Relaxed crystal structures

HfNiBe4 (P-6m2), relaxed in r2SCAN:
{"group": "P-6m2", "cell": {"a": 4.491, "c": 3.661}, "sites": [["Hf", "1a", 0, 0, 0], ["Ni", "1c", "1/3", "2/3", 0], ["Be", "1e", "2/3", "1/3", 0], ["Be", "3k", 0.4994, 0.5006, 0.5]]}

HfCu4Be (R3m), relaxed in r2SCAN:
{"group": "R3m", "cell": {"a": 4.792, "c": 11.221}, "sites": [["Hf", "3a", 0, 0, 0], ["Cu", "3a", 0, 0, 0.2524], ["Cu", "9b", 0.1655, 0.8345, 0.4568], ["Be", "3a", 0, 0, 0.6219]]}

ScHfMo4 (F-43m), relaxed in r2SCAN:
{"group": "F-43m", "cell": {"a": 7.556}, "sites": [["Hf", "4a", 0, 0, 0], ["Sc", "4c", 0.25, 0.25, 0.25], ["Mo", "16e", 0.6248, 0.6248, 0.6248]]}
